Relaxed structures: Im-3m Fe(111) on F-43m GaAs(111)B

4 cells of Fe(111) on 4 of GaAs(111)B, with [01-1] along [10-1]; the film is strained by −1.1% and −1.1% in the plane and +1.2% along its normal. The learned potential PET-MAD placed the film on the substrate, for up to three pairs of terminations. DFT then relaxed up to 6 Å on each side of the interface, with the rest of the substrate held and the rest of the film rigid, and the same atoms of each slab alone.

The interface (As28Fe56Ga28), relaxed in r2SCAN+rVV10:
112
Lattice="7.9899 0 0 -3.9949 6.9194 0 0 0 48" pbc="T T F"
As -2.003 5.761 7.121
Ga -2.003 3.704 8.68
Ga -3.782 6.794 8.688
Ga -0.223 6.79 8.69
As 5.984 1.148 9.208
Ga 1.994 3.463 9.563
As 1.994 1.129 9.828
As -0.03 4.619 9.828
As 4.017 4.624 9.831
Ga 5.992 1.155 11.925
Ga 1.997 1.166 12.249
Ga 0.011 4.606 12.249
Ga 3.985 4.607 12.252
As 0 2.307 12.984
As 3.995 2.307 12.984
As -1.998 5.766 12.984
As 1.998 5.766 12.984
Ga 0 2.307 15.43
Ga 3.995 2.307 15.43
Ga -1.998 5.766 15.43
Ga 1.998 5.766 15.43
As 0 0 16.245
As 3.995 0 16.245
As -1.997 3.46 16.245
As 1.997 3.46 16.245
Ga 0 0 18.692
Ga 3.995 0 18.692
Ga -1.997 3.46 18.692
Ga 1.997 3.46 18.692
As 1.998 1.153 19.507
As 5.992 1.153 19.507
As 0 4.613 19.507
As 3.995 4.613 19.507
Ga 1.998 1.153 21.954
Ga 5.992 1.153 21.954
Ga 0 4.613 21.954
Ga 3.995 4.613 21.954
As 0 2.307 22.769
As 3.995 2.307 22.769
As -1.998 5.766 22.769
As 1.998 5.766 22.769
Ga -0.006 2.361 25.198
Ga -1.95 5.74 25.199
Ga 1.948 5.746 25.198
Ga 3.992 2.308 25.264
As -0.001 0.002 25.893
As 3.993 0 26.081
As -1.998 3.463 26.081
As 1.99 3.465 26.072
Ga 0 -0.001 28.273
Ga -1.306 3.85 28.412
Ga 1.309 3.857 28.403
Ga 0.007 6.125 28.413
As 2.023 1.181 29.314
As 5.956 1.174 29.313
As 3.983 4.576 29.314
Fe 4.002 2.302 30.023
Fe 0.003 2.407 30.052
Fe -1.909 5.715 30.051
Fe 1.912 5.713 30.052
Fe 7.986 0.001 30.809
Fe 3.993 0.021 30.86
Fe 2.018 3.448 30.862
Fe 5.973 3.45 30.86
Fe -0.004 4.615 31.672
Fe 1.985 1.147 31.761
Fe 6.003 1.146 31.765
Fe 3.993 4.626 31.761
Fe 0 2.317 32.535
Fe 3.992 2.307 32.545
Fe -1.996 5.765 32.533
Fe 1.988 5.76 32.535
Fe 7.989 0 33.351
Fe -1.992 3.461 33.362
Fe 1.992 3.462 33.364
Fe 0.001 6.913 33.362
Fe 1.995 1.155 34.21
Fe 5.989 1.154 34.215
Fe -0.004 4.615 34.214
Fe 3.991 4.613 34.21
Fe -0.006 2.307 35.031
Fe 3.991 2.308 35.033
Fe -2.003 5.769 35.035
Fe 1.993 5.77 35.031
Fe 3.988 0.003 35.85
Fe 7.983 0.003 35.85
Fe 1.991 3.463 35.85
Fe 5.986 3.463 35.85
Fe 1.991 1.156 36.684
Fe 5.986 1.156 36.684
Fe -0.007 4.616 36.684
Fe 3.988 4.616 36.684
Fe -0.007 2.31 37.517
Fe 3.988 2.31 37.517
Fe -2.004 5.769 37.517
Fe 1.991 5.769 37.517
Fe 3.988 0.003 38.351
Fe 7.983 0.003 38.351
Fe 1.991 3.463 38.351
Fe 5.986 3.463 38.351
Fe 1.991 1.156 39.185
Fe 5.986 1.156 39.185
Fe -0.007 4.616 39.185
Fe 3.988 4.616 39.185
Fe -0.007 2.31 40.019
Fe 3.988 2.31 40.019
Fe -2.004 5.769 40.019
Fe 1.991 5.769 40.019
Fe 3.988 0.003 40.852
Fe 7.983 0.003 40.852
Fe 1.991 3.463 40.852
Fe 5.986 3.463 40.852

The strained slab of Im-3m Fe(111) alone (Fe56), relaxed in r2SCAN+rVV10:
56
Lattice="7.9899 0 0 -3.9949 6.9194 0 0 0 24" pbc="T T F"
Fe -0.003 2.306 6.718
Fe 3.992 2.306 6.718
Fe -2 5.766 6.718
Fe 1.995 5.766 6.718
Fe -1.991 3.454 7.508
Fe 2.004 3.454 7.508
Fe -3.988 6.914 7.508
Fe 0.006 6.914 7.508
Fe 2.01 1.144 8.175
Fe 6.005 1.144 8.175
Fe 0.013 4.604 8.175
Fe 4.008 4.604 8.175
Fe 0.012 2.298 9.114
Fe 4.007 2.298 9.114
Fe -1.985 5.757 9.114
Fe 2.01 5.757 9.114
Fe -1.986 3.451 9.941
Fe 2.009 3.451 9.941
Fe -3.983 6.911 9.941
Fe 0.011 6.911 9.941
Fe 2.006 1.147 10.754
Fe 6.001 1.147 10.754
Fe 0.008 4.606 10.754
Fe 4.003 4.606 10.754
Fe 0.004 2.303 11.607
Fe 3.999 2.303 11.607
Fe -1.994 5.762 11.607
Fe 2.001 5.762 11.607
Fe 1.997 3.458 12.417
Fe 5.992 3.458 12.417
Fe -0.001 6.918 12.417
Fe 3.994 6.918 12.417
Fe 1.997 1.152 13.251
Fe 5.992 1.152 13.251
Fe -0.001 4.612 13.251
Fe 3.994 4.612 13.251
Fe -0.001 2.305 14.084
Fe 3.994 2.305 14.084
Fe -1.998 5.765 14.084
Fe 1.997 5.765 14.084
Fe 1.997 3.458 14.918
Fe 5.992 3.458 14.918
Fe -0.001 6.918 14.918
Fe 3.994 6.918 14.918
Fe 1.997 1.152 15.752
Fe 5.992 1.152 15.752
Fe -0.001 4.612 15.752
Fe 3.994 4.612 15.752
Fe -0.001 2.305 16.585
Fe 3.994 2.305 16.585
Fe -1.998 5.765 16.585
Fe 1.997 5.765 16.585
Fe 1.997 3.458 17.419
Fe 5.992 3.458 17.419
Fe -0.001 6.918 17.419
Fe 3.994 6.918 17.419

The interface (As28Fe56Ga28), relaxed in r2SCAN+rVV10:
112
Lattice="7.9899 0 0 -3.9949 6.9194 0 0 0 46.08" pbc="T T F"
As -0.003 0.291 7.046
Ga 3.992 2.481 6.962
As -1.746 3.308 7.045
As 1.741 3.31 7.043
Ga -2.154 5.673 6.963
Ga 2.153 5.671 6.958
As 0 6.915 7.106
Ga 0.002 0.004 9.527
Ga -1.991 3.454 9.527
Ga 1.993 3.455 9.525
Ga 0.003 6.918 9.602
As 1.993 1.155 10.392
As 6.001 1.155 10.393
As 0.002 4.604 10.392
As 3.996 4.611 10.382
Ga 1.998 1.153 12.829
Ga 5.992 1.153 12.829
Ga 0 4.613 12.829
Ga 3.995 4.613 12.829
As 0 2.307 13.644
As 3.995 2.307 13.644
As -1.998 5.766 13.644
As 1.998 5.766 13.644
Ga 0 2.307 16.09
Ga 3.995 2.307 16.09
Ga -1.998 5.766 16.09
Ga 1.998 5.766 16.09
As 0 0 16.906
As 3.995 0 16.906
As -1.997 3.46 16.906
As 1.997 3.46 16.906
Ga 0 0 19.352
Ga 3.995 0 19.352
Ga -1.997 3.46 19.352
Ga 1.997 3.46 19.352
As 1.998 1.153 20.168
As 5.992 1.153 20.168
As 0 4.613 20.168
As 3.995 4.613 20.168
Ga 1.998 1.153 22.614
Ga 5.992 1.153 22.614
Ga 0 4.613 22.614
Ga 3.995 4.613 22.614
As -0.021 2.304 23.435
As 4.016 2.303 23.43
As -1.999 5.768 23.478
As 1.995 5.757 23.476
Ga -0.673 1.846 25.778
Ga 4.648 1.861 25.782
Ga -2.009 6.014 25.924
Ga 1.994 6.327 25.888
As 2.008 1.781 26.39
As 5.979 3.433 27.476
Ga 2.007 3.797 27.473
As 0.016 6.745 27.588
As 3.972 6.75 27.6
Fe 0.026 2.243 28.154
Fe 3.962 2.229 28.172
Fe -2.002 5.664 28.307
Fe 1.991 5.835 28.349
Fe 1.995 1.114 28.989
Fe 5.997 1.161 29.088
Fe 0.025 4.543 29.079
Fe 3.974 4.543 29.074
Fe 1.995 3.4 29.967
Fe 5.992 3.419 29.962
Fe -0.012 6.88 30.005
Fe 4.006 6.876 30.009
Fe 0.004 2.261 30.738
Fe 3.995 2.263 30.738
Fe -1.994 5.712 30.767
Fe 2.001 5.723 30.787
Fe 1.998 1.113 31.568
Fe 5.992 1.116 31.601
Fe 0.004 4.559 31.593
Fe 3.994 4.557 31.593
Fe 2 3.405 32.443
Fe 5.995 3.413 32.444
Fe 0.002 6.873 32.452
Fe 4 6.87 32.452
Fe 0.004 2.257 33.26
Fe 3.996 2.258 33.256
Fe -1.993 5.715 33.262
Fe 2.001 5.714 33.266
Fe 2.003 1.102 34.081
Fe 5.998 1.102 34.081
Fe 0.005 4.561 34.081
Fe 4 4.561 34.081
Fe 2.003 3.408 34.915
Fe 5.998 3.408 34.915
Fe 0.005 6.868 34.915
Fe 4 6.868 34.915
Fe 0.005 2.255 35.749
Fe 4 2.255 35.749
Fe -1.992 5.715 35.749
Fe 2.003 5.715 35.749
Fe 2.003 1.102 36.582
Fe 5.998 1.102 36.582
Fe 0.005 4.561 36.582
Fe 4 4.561 36.582
Fe 2.003 3.408 37.416
Fe 5.998 3.408 37.416
Fe 0.005 6.868 37.416
Fe 4 6.868 37.416
Fe 0.005 2.255 38.25
Fe 4 2.255 38.25
Fe -1.992 5.715 38.25
Fe 2.003 5.715 38.25
Fe 2.003 1.102 39.084
Fe 5.998 1.102 39.084
Fe 0.005 4.561 39.084
Fe 4 4.561 39.084
